Relaxed point defects in CaBi2O6 (P-31m)

Each is one defect in a periodic cell, named by the atoms that it adds and removes. Nearby atoms may have rearranged, and its site needn't be the most stable one. Unless it was free, the lattice is the bulk crystal's, which may come from another functional.

O in place of one Bi atom (Bi11Ca6O37, charge -1, atomic moments summing to 1.7 μB), loosely relaxed in r2SCAN:
54
Lattice="8.3013 4.7928 0 0 9.5855 0 0 0 10.0017" pbc="T T T"
Ca 8.272 14.329 0.044
Ca 2.704 4.787 0.057
O 7.54 9.862 1.118
O 1.755 3.139 1.235
O 7.219 6.394 1.164
O 1.934 9.613 1.343
O 4.54 11.261 1.332
O 4.686 4.682 1.354
O 1.874 6.552 1.439
O 4.602 7.988 1.401
O 7.37 12.506 1.414
Bi 2.649 1.768 2.326
Bi 5.612 6.318 2.316
Bi 2.807 8.082 2.533
Bi 5.556 12.677 2.506
Bi 0.113 6.277 2.656
O 8.127 7.675 3.258
O 3.75 3.041 3.647
O 6.296 4.723 3.622
O 3.398 9.789 3.644
O 0.627 1.843 3.718
O 3.994 6.672 3.672
O 1.021 7.957 3.675
O 6.53 11.216 3.697
O 6.86 7.617 3.809
O 0.91 4.935 3.886
Ca 2.871 4.826 4.941
Ca 5.46 9.606 4.986
Ca 8.199 14.307 5.026
O 1.746 3.046 6.287
O 1.778 6.508 6.34
O 1.958 9.563 6.329
O 7.445 9.562 6.348
O 7.269 12.623 6.341
O 4.761 4.789 6.366
O 7.275 6.465 6.375
O 4.524 7.857 6.365
O 4.528 11.283 6.351
Bi 2.728 1.59 7.469
Bi 5.516 6.381 7.543
Bi 2.74 7.979 7.507
Bi 8.28 7.968 7.475
Bi 8.286 11.152 7.47
Bi 5.507 12.763 7.52
O 0.958 1.686 8.607
O 3.718 3.061 8.632
O 0.798 4.77 8.584
O 0.962 7.83 8.643
O 6.503 7.89 8.629
O 3.508 9.588 8.647
O 6.521 11.298 8.648
O 6.288 4.761 8.672
O 3.75 6.528 8.693
Ca 5.495 9.593 9.979

O in place of one Bi atom (Bi11Ca6O37, charge -3), loosely relaxed in r2SCAN:
54
Lattice="8.3013 4.7928 0 0 9.5855 0 0 0 10.0017" pbc="T T T"
Ca 0.014 0.013 0.071
Ca 2.779 4.705 0.091
Ca 5.47 9.645 0.068
O 7.395 9.729 1.091
O 7.361 6.43 1.193
O 1.921 3.115 1.298
O 4.766 4.84 1.348
O 4.566 7.864 1.267
O 2.008 9.51 1.298
O 1.85 6.433 1.352
O 4.522 11.323 1.403
O 7.321 12.745 1.386
Bi 8.222 11.044 2.324
Bi 5.768 6.486 2.36
Bi 2.591 1.668 2.496
Bi 5.491 3.237 2.504
Bi 2.813 7.967 2.485
O 8.158 8.191 3.55
O 3.665 9.569 3.538
O 3.972 6.569 3.615
O 1.052 7.606 3.648
O 3.753 3.115 3.703
O 6.312 4.854 3.655
O 6.701 8.087 3.744
O 6.526 11.401 3.664
O 1.2 1.325 3.885
O 0.344 4.699 3.871
Ca 2.809 4.84 4.883
Ca 0.002 9.433 4.861
Ca 5.497 9.708 4.911
O 1.778 3.133 6.327
O 4.719 4.793 6.321
O 7.316 6.489 6.312
O 4.528 7.873 6.306
O 1.985 9.534 6.316
O 4.531 11.314 6.317
O 1.761 6.49 6.351
O 7.448 9.599 6.39
O 7.301 12.632 6.35
Bi 2.737 1.594 7.423
Bi 5.521 3.202 7.483
Bi 5.537 6.403 7.452
Bi 2.771 7.974 7.496
Bi 8.288 7.985 7.474
Bi 8.284 11.169 7.524
O 0.98 1.692 8.578
O 3.747 3.045 8.604
O 0.815 4.776 8.611
O 6.308 4.801 8.606
O 3.77 6.495 8.619
O 6.5 7.89 8.597
O 3.536 9.609 8.602
O 0.991 7.85 8.653
O 6.501 11.337 8.653

O in place of one Bi atom (Bi11Ca6O37, charge +2, atomic moments summing to 0.9 μB), loosely relaxed in r2SCAN:
54
Lattice="8.3013 4.7928 0 0 9.5855 0 0 0 10.0017" pbc="T T T"
Ca 2.944 4.936 0.021
Ca 8.271 14.339 0.03
O 7.988 9.615 0.178
O 1.951 6.704 1.182
O 4.884 4.807 1.347
O 4.444 11.371 1.284
O 7.322 12.611 1.3
O 1.937 9.684 1.39
O 4.685 7.985 1.619
O 7.457 6.668 1.664
O 1.964 3.65 1.795
Bi 0.08 6.155 2.216
Bi 2.735 1.683 2.511
Bi 5.603 12.685 2.488
Bi 5.454 6.319 2.635
Bi 2.715 8.033 2.569
O 8.026 7.368 2.824
O 1.617 4.395 2.904
O 6.484 11.087 3.492
O 0.641 1.695 3.56
O 0.956 7.639 3.615
O 6.309 4.732 3.695
O 6.927 7.657 3.689
O 3.861 2.978 3.759
O 3.758 6.556 3.785
O 3.343 9.672 3.762
Ca 2.778 4.739 5.034
Ca 8.246 14.196 5.024
Ca 5.408 9.762 5.066
O 7.267 6.473 6.348
O 4.48 7.903 6.316
O 7.155 12.599 6.32
O 4.682 4.796 6.354
O 1.891 9.617 6.398
O 7.519 9.583 6.411
O 4.42 11.348 6.42
O 1.699 3.117 6.453
O 1.721 6.412 6.478
Bi 5.467 6.404 7.453
Bi 8.197 7.929 7.531
Bi 2.706 8.006 7.5
Bi 8.187 11.25 7.533
Bi 2.689 1.605 7.599
Bi 5.427 3.226 7.559
O 0.906 7.923 8.635
O 3.659 3.115 8.717
O 6.234 4.828 8.665
O 3.757 6.606 8.672
O 6.447 7.825 8.682
O 3.462 9.577 8.707
O 6.413 11.327 8.678
O 0.936 1.78 8.78
O 0.541 4.847 9.028
Ca 5.463 9.573 9.971

O in place of one Bi atom (Bi11Ca6O37, charge +4, atomic moments summing to 0.8 μB), loosely relaxed in r2SCAN:
54
Lattice="8.3013 4.7928 0 0 9.5855 0 0 0 10.0017" pbc="T T T"
O 7.95 9.681 0.359
O 1.995 6.682 1.157
O 7.3 12.732 1.178
O 4.818 4.78 1.337
O 4.36 11.369 1.269
O 1.948 9.667 1.451
O 4.68 7.94 1.648
O 7.449 6.635 1.697
O 1.798 3.717 1.835
Bi 0.102 6.376 1.993
Bi 5.572 12.666 2.387
Bi 2.735 1.619 2.605
Bi 5.441 6.255 2.646
Bi 2.764 8.012 2.618
O 7.986 7.334 2.846
O 1.381 4.422 2.861
O 6.619 10.901 3.134
O 0.669 1.684 3.582
O 0.928 7.589 3.557
O 3.844 2.987 3.719
O 6.297 4.619 3.658
O 6.914 7.558 3.74
O 3.715 6.476 3.766
O 3.403 9.63 3.821
Ca 2.758 4.754 5.128
Ca 5.53 9.734 5.095
Ca 8.208 14.216 5.081
O 4.706 4.819 6.337
O 4.502 7.916 6.321
O 7.165 12.542 6.293
O 1.701 3.119 6.444
O 7.278 6.482 6.37
O 1.881 9.619 6.4
O 4.449 11.351 6.37
O 1.726 6.405 6.538
O 7.58 9.594 6.485
Bi 5.445 3.236 7.526
Bi 5.474 6.414 7.471
Bi 8.225 7.917 7.547
Bi 2.721 8.02 7.508
Bi 2.724 1.613 7.561
Bi 8.199 11.279 7.603
O 3.693 3.111 8.681
O 6.247 4.83 8.657
O 3.787 6.655 8.708
O 6.502 7.817 8.719
O 0.923 7.956 8.675
O 3.437 9.598 8.721
O 6.402 11.331 8.688
O 1.013 1.865 8.814
O 0.512 4.944 9.225
Ca 2.956 4.912 9.911
Ca 8.293 4.885 9.951
Ca 5.411 9.54 9.958

O in place of one Bi atom (Bi11Ca6O37, charge -2, atomic moments summing to 0.9 μB), loosely relaxed in r2SCAN:
54
Lattice="8.3013 4.7928 0 0 9.5855 0 0 0 10.0017" pbc="T T T"
Ca 2.718 4.771 0.069
Ca 5.61 9.605 0.079
Ca 8.256 14.328 0.062
O 1.797 3.121 1.229
O 7.203 6.351 1.159
O 1.919 9.597 1.343
O 7.454 9.687 1.257
O 4.653 4.729 1.401
O 1.854 6.526 1.369
O 4.562 7.976 1.401
O 4.541 11.277 1.359
O 7.339 12.655 1.432
Bi 2.644 1.739 2.348
Bi 5.622 6.362 2.343
Bi 0.017 6.189 2.49
Bi 2.751 8.033 2.526
Bi 5.553 12.723 2.523
O 8.174 7.728 3.267
O 0.97 7.855 3.628
O 0.682 1.849 3.729
O 3.736 3.039 3.665
O 6.251 4.773 3.678
O 3.964 6.675 3.689
O 3.362 9.747 3.654
O 6.51 11.262 3.706
O 6.883 7.643 3.809
O 0.908 4.98 3.882
Ca 2.865 4.836 4.917
Ca 5.467 9.627 4.942
Ca 8.22 14.28 4.954
O 1.768 3.059 6.303
O 1.793 6.516 6.342
O 1.963 9.563 6.336
O 7.448 9.562 6.341
O 4.535 11.278 6.344
O 7.285 12.641 6.332
O 4.757 4.788 6.364
O 7.298 6.453 6.369
O 4.54 7.867 6.356
Bi 2.74 1.591 7.48
Bi 5.526 6.386 7.525
Bi 2.765 7.983 7.514
Bi 8.293 7.971 7.471
Bi 8.292 11.156 7.457
Bi 5.518 12.761 7.505
O 0.967 1.69 8.612
O 3.738 3.061 8.629
O 0.8 4.78 8.584
O 0.971 7.836 8.629
O 6.519 7.884 8.62
O 3.532 9.593 8.646
O 6.537 11.311 8.635
O 6.283 4.765 8.66
O 3.761 6.515 8.676

Ca in place of one O atom (Bi12Ca7O35, charge +2), loosely relaxed in r2SCAN:
54
Lattice="8.3013 4.7928 0 0 9.5855 0 0 0 10.0017" pbc="T T T"
Ca 2.781 4.65 0.007
Ca 5.793 9.734 0.022
Ca 2.793 8.039 0.121
O 4.667 11.329 1.226
O 1.765 3.148 1.332
O 4.791 4.879 1.302
O 7.306 6.645 1.294
O 7.637 9.701 1.381
O 7.41 12.758 1.396
O 1.913 6.72 1.671
O 4.399 7.955 1.676
Bi 2.718 11.013 2.305
Bi 5.498 3.191 2.437
Bi 0.071 3.28 2.532
Bi 5.628 6.392 2.51
Bi 0.005 6.49 2.603
Bi 2.904 7.808 3.295
O 3.709 2.89 3.507
O 0.964 1.778 3.637
O 6.306 4.758 3.621
O 6.552 7.897 3.65
O 0.79 4.898 3.727
O 6.528 11.391 3.675
O 0.921 7.998 3.843
O 3.96 6.215 3.911
O 3.559 9.582 3.979
Ca 2.753 4.473 4.97
Ca 8.185 4.984 4.987
Ca 5.652 9.693 4.995
O 1.72 6.482 6.213
O 4.527 7.891 6.19
O 4.69 4.795 6.318
O 1.869 9.705 6.292
O 4.464 11.321 6.347
O 1.671 3.057 6.425
O 7.245 6.572 6.404
O 7.49 9.594 6.42
O 7.299 12.71 6.36
Bi 2.703 8.04 7.159
Bi 5.437 6.421 7.438
Bi 2.708 1.628 7.54
Bi 5.49 3.204 7.454
Bi 8.285 11.215 7.483
Bi 8.238 8.009 7.602
O 3.626 6.632 8.556
O 1.059 7.923 8.589
O 3.496 9.534 8.582
O 0.945 1.704 8.73
O 3.743 3.056 8.663
O 6.094 4.841 8.65
O 0.732 4.855 8.708
O 6.412 7.86 8.679
O 6.561 11.43 8.677
Ca 7.918 4.899 9.888

Ca in place of one O atom (Bi12Ca7O35, charge +4), loosely relaxed in r2SCAN:
54
Lattice="8.3013 4.7928 0 0 9.5855 0 0 0 10.0017" pbc="T T T"
Ca 2.792 7.969 0.072
O 7.267 6.599 1.256
O 7.62 9.642 1.277
O 7.361 12.675 1.327
O 1.831 2.972 1.356
O 4.765 4.841 1.364
O 4.482 11.295 1.453
O 1.901 6.656 1.628
O 4.352 7.952 1.694
Bi 0.014 3.223 2.426
Bi 5.6 3.249 2.499
Bi 5.605 6.403 2.52
Bi 8.294 11.198 2.521
Bi 2.842 1.768 2.756
Bi 2.844 7.767 3.242
O 0.955 1.646 3.57
O 0.81 4.794 3.614
O 6.387 4.818 3.621
O 6.586 7.884 3.631
O 6.545 11.351 3.646
O 0.878 7.988 3.741
O 3.882 3.163 3.783
O 3.494 9.647 3.801
O 3.97 6.281 3.956
Ca 5.677 9.671 5.041
Ca 2.678 4.661 5.145
Ca 8.172 4.906 5.085
O 1.673 6.556 6.175
O 4.527 7.911 6.172
O 1.93 9.711 6.237
O 4.702 4.819 6.309
O 1.68 3.036 6.4
O 7.253 6.584 6.392
O 7.537 9.609 6.397
O 4.478 11.29 6.358
O 7.289 12.693 6.352
Bi 2.714 8.05 7.149
Bi 5.484 3.213 7.432
Bi 5.45 6.439 7.433
Bi 2.714 1.622 7.54
Bi 8.279 11.223 7.505
Bi 8.245 8.016 7.591
O 3.614 6.603 8.518
O 1.051 7.949 8.57
O 3.485 9.524 8.602
O 0.949 1.717 8.723
O 3.781 3 8.693
O 6.059 4.847 8.656
O 0.787 4.854 8.678
O 6.405 7.902 8.663
O 6.556 11.455 8.688
Ca 7.931 4.86 9.805
Ca 2.811 4.6 9.962
Ca 5.69 9.775 9.956

Ca in place of one O atom (Bi12Ca7O35, charge +3, atomic moments summing to 0.8 μB), loosely relaxed in r2SCAN:
54
Lattice="8.3013 4.7928 0 0 9.5855 0 0 0 10.0017" pbc="T T T"
Ca 2.8 7.999 0.098
O 1.787 3.084 1.339
O 4.793 4.871 1.315
O 7.303 6.627 1.284
O 7.625 9.68 1.339
O 4.595 11.316 1.307
O 7.376 12.724 1.362
O 1.906 6.693 1.653
O 4.378 7.957 1.691
Bi 5.536 3.228 2.467
Bi 0.047 3.262 2.489
Bi 5.628 6.402 2.509
Bi 2.788 11.155 2.518
Bi 8.295 11.256 2.565
Bi 2.878 7.783 3.28
O 3.777 3.022 3.617
O 6.344 4.79 3.62
O 6.568 7.898 3.644
O 0.966 1.76 3.652
O 0.787 4.866 3.682
O 6.527 11.378 3.659
O 0.899 8.005 3.785
O 3.971 6.232 3.924
O 3.536 9.597 3.931
Ca 8.173 4.941 5.037
Ca 5.668 9.686 5.023
Ca 2.716 4.556 5.051
O 1.701 6.507 6.192
O 4.52 7.897 6.175
O 4.698 4.801 6.304
O 1.892 9.703 6.269
O 1.672 3.046 6.421
O 7.248 6.579 6.392
O 7.507 9.596 6.418
O 4.469 11.305 6.354
O 7.298 12.697 6.353
Bi 2.704 8.04 7.155
Bi 5.491 3.206 7.439
Bi 5.443 6.426 7.424
Bi 2.709 1.618 7.541
Bi 8.283 11.215 7.493
Bi 8.239 8.004 7.603
O 3.622 6.613 8.535
O 6.078 4.843 8.643
O 1.056 7.929 8.582
O 3.492 9.524 8.592
O 0.946 1.701 8.726
O 3.76 3.03 8.665
O 0.75 4.85 8.7
O 6.406 7.868 8.674
O 6.559 11.441 8.681
Ca 7.918 4.882 9.849
Ca 2.798 4.623 9.976
Ca 5.751 9.748 9.984

Ca in place of one Bi atom (Bi11Ca7O36, charge -3), loosely relaxed in r2SCAN:
54
Lattice="8.3013 4.7928 0 0 9.5855 0 0 0 10.0017" pbc="T T T"
Ca 2.765 4.752 0.108
Ca 8.267 4.812 0.106
Ca 5.572 9.601 0.111
O 1.936 3.052 1.275
O 7.21 6.383 1.279
O 1.769 6.547 1.276
O 4.519 7.839 1.275
O 2.019 9.576 1.276
O 7.465 9.739 1.27
O 4.708 4.766 1.409
O 4.586 11.275 1.411
O 7.31 12.709 1.402
Bi 2.771 7.99 2.444
Bi 2.717 1.624 2.499
Ca 0.001 3.196 2.499
Bi 0.002 6.34 2.496
Bi 5.579 6.416 2.5
Bi 5.54 12.778 2.553
O 3.716 6.488 3.594
O 0.993 7.921 3.588
O 3.597 9.563 3.589
O 1.093 1.593 3.724
O 3.786 3.049 3.718
O 6.282 4.783 3.721
O 0.847 4.944 3.716
O 6.369 7.839 3.724
O 6.541 11.337 3.721
Ca 0.035 0.025 4.888
Ca 2.734 4.813 4.89
Ca 5.538 9.546 4.886
O 4.735 4.8 6.348
O 4.543 11.283 6.347
O 7.325 12.669 6.345
O 1.783 3.086 6.361
O 1.778 6.525 6.362
O 7.318 6.496 6.367
O 4.528 7.862 6.358
O 1.995 9.572 6.363
O 7.506 9.583 6.359
Bi 2.767 1.598 7.499
Bi 0.004 3.197 7.499
Bi 5.53 6.392 7.5
Bi 2.773 7.986 7.532
Bi 8.297 11.183 7.498
Bi 5.536 12.779 7.466
O 0.986 1.708 8.639
O 3.776 3.071 8.638
O 0.801 4.795 8.635
O 6.307 4.783 8.637
O 0.977 7.878 8.648
O 6.521 7.883 8.635
O 6.522 11.318 8.637
O 3.76 6.492 8.655
O 3.567 9.596 8.652

Ca in place of one Bi atom (Bi11Ca7O36, charge -2, atomic moments summing to 0.8 μB), loosely relaxed in r2SCAN:
54
Lattice="8.3013 4.7928 0 0 9.5855 0 0 0 10.0017" pbc="T T T"
Ca 2.78 4.786 0.066
Ca 5.553 9.598 0.081
Ca 8.297 14.372 0.052
O 1.934 3.081 1.305
O 7.221 6.355 1.305
O 1.765 6.56 1.267
O 4.521 7.824 1.29
O 2.028 9.588 1.281
O 7.458 9.753 1.263
O 4.707 4.787 1.414
O 4.58 11.285 1.399
O 7.292 12.732 1.38
Bi 8.291 11.168 2.45
Bi 2.745 1.61 2.5
Bi 5.531 3.201 2.547
Bi 5.547 6.409 2.547
Bi 2.764 7.985 2.451
Ca 8.269 8.012 2.499
O 3.69 6.487 3.615
O 0.975 7.912 3.582
O 3.584 9.561 3.601
O 1.065 1.58 3.694
O 3.775 3.039 3.714
O 6.269 4.777 3.731
O 0.878 4.953 3.685
O 6.355 7.836 3.734
O 6.554 11.345 3.705
Ca 2.766 4.802 4.944
Ca 0.009 9.579 4.933
Ca 5.535 9.561 4.914
O 1.778 3.066 6.345
O 7.525 9.579 6.339
O 4.551 11.287 6.346
O 4.746 4.796 6.356
O 1.779 6.52 6.351
O 7.325 6.492 6.372
O 4.539 7.863 6.356
O 1.993 9.578 6.355
O 7.32 12.659 6.352
Bi 0.006 3.195 7.5
Bi 0.004 6.382 7.498
Bi 5.537 6.392 7.502
Bi 2.774 7.985 7.514
Bi 2.779 11.181 7.497
Bi 5.536 12.776 7.483
O 3.77 3.073 8.644
O 0.809 4.789 8.632
O 6.312 4.785 8.646
O 0.987 7.872 8.642
O 3.565 9.588 8.649
O 6.529 11.309 8.639
O 1.004 1.721 8.654
O 3.764 6.501 8.65
O 6.534 7.868 8.655

Bi in place of one O atom (Bi13Ca6O35, charge +1), loosely relaxed in r2SCAN:
54
Lattice="8.3013 4.7928 0 0 9.5855 0 0 0 10.0017" pbc="T T T"
Ca 2.809 4.552 0
Ca 5.682 9.637 0.015
Bi 2.458 8.191 0.909
O 1.816 6.225 1.127
O 4.848 4.872 1.201
O 4.716 11.359 1.217
O 7.409 12.696 1.167
O 1.719 3.092 1.348
O 7.261 6.623 1.333
O 4.521 7.964 1.27
O 7.498 9.604 1.399
Bi 5.606 3.246 2.346
Bi 0.105 6.437 2.338
Bi 5.462 6.484 2.442
Bi 2.845 11.051 2.428
Bi 0.039 3.215 2.544
O 1.258 8.212 2.881
O 3.854 2.982 3.517
O 6.304 4.85 3.531
O 3.765 6.298 3.629
O 6.782 11.575 3.623
O 0.989 1.806 3.746
O 0.779 4.941 3.664
O 6.515 7.88 3.655
O 3.933 9.564 3.766
Bi 2.809 7.999 4.459
Ca 2.793 4.504 4.84
Ca 5.853 9.823 4.85
Ca 8.091 4.992 4.907
O 4.703 4.815 6.266
O 7.234 6.552 6.344
O 4.422 7.916 6.339
O 1.959 9.556 6.347
O 4.501 11.292 6.271
O 7.346 12.678 6.339
O 1.727 3.061 6.356
O 1.744 6.553 6.411
O 7.55 9.594 6.379
Bi 5.509 3.188 7.376
Bi 5.447 6.409 7.448
Bi 2.742 1.609 7.467
Bi 8.271 7.983 7.521
Bi 2.704 8.011 7.614
Bi 8.268 11.179 7.561
O 0.968 1.686 8.639
O 3.776 3.031 8.574
O 6.152 4.795 8.575
O 6.479 7.82 8.641
O 6.478 11.34 8.604
O 0.729 4.774 8.699
O 3.704 6.563 8.725
O 3.474 9.604 8.748
O 0.952 7.924 8.771
Ca 7.906 4.998 9.902

Bi in place of one O atom (Bi13Ca6O35, charge +3), relaxed in r2SCAN:
54
Lattice="8.3013 4.7928 0 0 9.5855 0 0 0 10.0017" pbc="T T T"
Ca 2.786 4.639 0.028
Bi 2.672 8.18 0.175
O 4.675 11.29 1.221
O 1.776 3.132 1.346
O 4.833 4.846 1.268
O 7.356 6.634 1.279
O 7.674 9.684 1.345
O 7.443 12.73 1.334
O 2 6.596 1.615
O 4.378 7.912 1.608
Bi 2.73 11.03 2.359
Bi 5.521 12.739 2.408
Bi 0.081 3.283 2.532
Bi 5.68 6.345 2.464
Bi 0.027 6.477 2.548
Bi 2.96 7.744 3.336
O 3.763 2.886 3.523
O 6.348 4.721 3.585
O 6.521 7.899 3.591
O 6.571 11.381 3.645
O 0.974 1.828 3.69
O 0.812 4.924 3.707
O 0.965 8.032 3.705
O 4.024 6.143 3.884
O 3.585 9.518 4.002
Ca 2.769 4.442 4.95
Ca 8.192 4.982 4.968
Ca 5.679 9.702 4.965
O 1.734 6.493 6.158
O 4.544 7.852 6.176
O 1.87 9.73 6.265
O 4.477 11.357 6.305
O 7.306 12.73 6.338
O 1.678 3.069 6.409
O 4.638 4.845 6.379
O 7.255 6.562 6.414
O 7.495 9.568 6.392
Bi 2.706 8.057 7.072
Bi 5.495 3.222 7.445
Bi 8.279 11.197 7.421
Bi 2.732 1.651 7.503
Bi 5.463 6.445 7.468
Bi 8.259 8.003 7.595
O 1.069 7.942 8.536
O 3.563 9.511 8.499
O 6.583 11.441 8.638
O 0.985 1.699 8.715
O 3.765 3.04 8.664
O 0.752 4.873 8.669
O 6.069 4.854 8.668
O 3.561 6.785 8.703
O 6.438 7.863 8.695
Ca 7.917 4.923 9.868
Ca 5.835 9.757 9.996

Bi in place of one O atom (Bi13Ca6O35, charge +5), relaxed in r2SCAN:
54
Lattice="8.3013 4.7928 0 0 9.5855 0 0 0 10.0017" pbc="T T T"
Bi 2.635 8.23 0.109
O 1.852 2.943 1.334
O 4.817 4.801 1.34
O 7.328 6.593 1.25
O 7.677 9.617 1.254
O 7.399 12.658 1.298
O 4.523 11.245 1.43
O 1.977 6.569 1.532
O 4.36 7.88 1.581
Bi 0.057 3.217 2.432
Bi 0.03 6.391 2.477
Bi 5.661 6.357 2.483
Bi 5.623 12.794 2.481
Bi 2.869 1.726 2.711
Bi 2.9 7.729 3.202
O 1.005 1.666 3.594
O 0.86 4.811 3.591
O 6.408 4.781 3.611
O 6.587 7.881 3.588
O 6.598 11.333 3.626
O 0.936 7.985 3.654
O 3.553 9.599 3.745
O 3.908 3.117 3.75
O 4.025 6.254 3.928
Ca 5.684 9.67 5.001
Ca 2.712 4.63 5.093
Ca 8.186 4.912 5.052
O 1.668 6.526 6.162
O 4.545 7.865 6.176
O 1.959 9.726 6.168
O 4.502 11.33 6.332
O 1.673 3.042 6.352
O 4.627 4.876 6.408
O 7.251 6.558 6.416
O 7.517 9.589 6.38
O 7.3 12.737 6.386
Bi 2.704 8.052 7.048
Bi 2.729 1.649 7.478
Bi 5.478 3.234 7.461
Bi 5.472 6.466 7.483
Bi 8.254 11.197 7.474
Bi 8.265 8.006 7.568
O 1.064 7.99 8.541
O 3.55 9.501 8.494
O 0.98 1.688 8.677
O 3.77 2.988 8.693
O 0.791 4.861 8.651
O 5.988 4.87 8.718
O 3.517 6.811 8.719
O 6.44 7.894 8.689
O 6.568 11.467 8.688
Ca 7.901 4.899 9.809
Ca 2.822 4.63 9.986
Ca 5.757 9.762 9.968

Bi in place of one O atom (Bi13Ca6O35, charge +7), loosely relaxed in r2SCAN:
54
Lattice="8.3013 4.7928 0 0 9.5855 0 0 0 10.0017" pbc="T T T"
Ca 2.74 4.393 0.033
O 7.666 9.606 1.203
O 7.222 12.637 1.227
O 7.304 6.615 1.263
O 1.782 2.804 1.383
O 4.711 4.872 1.358
O 1.95 6.6 1.415
O 4.231 8.057 1.523
O 4.426 11.262 1.521
Bi 8.203 11.221 2.401
Bi 5.517 3.241 2.512
Bi 0.029 3.254 2.455
Bi 5.649 6.373 2.477
Bi 2.812 1.721 2.859
Bi 2.811 7.758 3.233
O 0.845 8.167 3.349
O 0.912 4.946 3.486
O 6.493 7.962 3.539
O 6.371 4.808 3.605
O 6.56 11.39 3.642
O 0.959 1.826 3.779
O 3.872 3.134 3.846
O 3.989 6.294 3.882
O 3.486 9.577 3.875
Ca 8.181 4.89 5.033
Ca 5.703 9.706 5.014
Ca 2.689 4.659 5.125
O 1.668 6.674 6.018
O 4.627 7.864 6.156
O 7.337 6.594 6.338
O 7.628 9.596 6.29
O 1.932 9.78 6.291
O 4.706 4.804 6.359
O 7.347 12.734 6.379
O 1.751 3.093 6.457
O 4.512 11.204 6.474
Bi 2.786 8.084 6.964
Bi 0.002 6.403 7.42
Bi 5.583 6.397 7.405
Bi 5.528 3.194 7.487
Bi 2.726 1.674 7.589
Bi 8.269 8.037 7.565
O 3.578 6.535 8.5
O 0.83 4.904 8.631
O 6.418 7.902 8.638
O 1.211 7.953 8.618
O 6.104 4.843 8.683
O 3.52 9.357 8.733
O 6.659 11.446 8.668
O 0.993 1.776 8.767
O 3.889 2.882 8.811
Ca 7.982 4.9 9.862
Bi 2.856 7.767 9.961
Ca 5.708 9.848 9.97

Bi in place of one O atom (Bi13Ca6O35, charge +2, atomic moments summing to 0.9 μB), loosely relaxed in r2SCAN:
54
Lattice="8.3013 4.7928 0 0 9.5855 0 0 0 10.0017" pbc="T T T"
Bi 2.438 8.244 0.967
O 1.835 6.271 1.131
O 4.841 4.853 1.209
O 4.501 7.951 1.242
O 7.394 12.672 1.154
O 1.744 3.021 1.332
O 7.24 6.617 1.317
O 7.534 9.583 1.342
O 4.652 11.355 1.272
Bi 0.1 6.411 2.326
Bi 5.64 3.27 2.365
Bi 5.436 6.482 2.435
Bi 0.011 3.194 2.512
Bi 2.878 11.182 2.549
O 1.199 8.184 2.95
O 6.326 4.876 3.525
O 3.899 3.07 3.589
O 0.788 4.885 3.62
O 3.744 6.313 3.627
O 6.498 7.896 3.629
O 6.764 11.532 3.605
O 1.005 1.761 3.713
O 3.876 9.586 3.66
Bi 2.784 7.994 4.482
Ca 2.777 4.564 4.913
Ca 8.085 4.94 4.938
Ca 5.825 9.808 4.877
O 1.727 3.032 6.332
O 4.721 4.808 6.253
O 7.244 6.561 6.313
O 4.427 7.927 6.324
O 4.499 11.272 6.286
O 7.352 12.673 6.346
O 1.752 6.578 6.398
O 1.974 9.541 6.361
O 7.565 9.612 6.361
Bi 5.508 3.183 7.38
Bi 5.464 6.408 7.425
Bi 2.739 1.602 7.484
Bi 8.274 7.991 7.498
Bi 2.732 8.005 7.641
Bi 8.275 11.183 7.57
O 0.96 1.697 8.633
O 3.779 3.024 8.584
O 6.148 4.794 8.568
O 6.485 7.827 8.62
O 6.483 11.342 8.614
O 0.764 4.775 8.671
O 3.732 6.536 8.702
O 0.983 7.915 8.802
O 3.466 9.601 8.785
Ca 7.907 4.994 9.874
Ca 2.823 4.584 9.971
Ca 5.665 9.626 9.997

Bi in place of one O atom (Bi13Ca6O35, charge +4, atomic moments summing to 0.9 μB), loosely relaxed in r2SCAN:
54
Lattice="8.3013 4.7928 0 0 9.5855 0 0 0 10.0017" pbc="T T T"
O 1.884 6.386 1.225
O 4.466 7.916 1.162
Bi 2.441 8.376 1.216
O 7.482 12.706 1.245
O 1.773 2.913 1.298
O 4.773 4.817 1.261
O 7.181 6.608 1.264
O 7.608 9.577 1.26
O 4.57 11.355 1.386
Bi 5.705 3.294 2.396
Bi 0.119 6.358 2.375
Bi 5.378 6.486 2.414
Bi 8.262 7.948 2.444
Bi 2.902 1.828 2.683
O 1.131 8.083 3.297
O 3.641 9.572 3.414
O 6.317 4.933 3.527
O 1.021 1.656 3.604
O 0.81 4.76 3.58
O 6.442 7.928 3.557
O 6.726 11.46 3.591
O 3.986 3.171 3.734
O 3.697 6.386 3.701
Bi 2.8 8.021 4.642
Ca 8.077 4.873 4.937
Ca 5.793 9.783 4.887
Ca 2.742 4.633 5.02
O 4.765 4.781 6.216
O 7.253 6.596 6.213
O 1.734 2.961 6.261
O 1.828 6.676 6.29
O 4.41 7.969 6.307
O 2.024 9.461 6.341
O 7.623 9.643 6.263
O 4.495 11.211 6.327
O 7.332 12.657 6.317
Bi 5.516 6.384 7.359
Bi 8.283 8.009 7.418
Bi 5.501 12.754 7.396
Bi 2.728 1.593 7.496
Bi 8.278 11.202 7.513
Bi 2.772 7.983 7.752
O 6.176 4.792 8.542
O 6.483 7.864 8.53
O 0.93 1.699 8.582
O 3.763 3.026 8.586
O 0.832 4.804 8.561
O 3.796 6.446 8.634
O 6.51 11.343 8.612
O 0.985 7.87 8.797
O 3.409 9.608 8.88
Ca 7.94 4.977 9.834
Ca 2.802 4.638 9.951
Ca 5.67 9.622 9.973
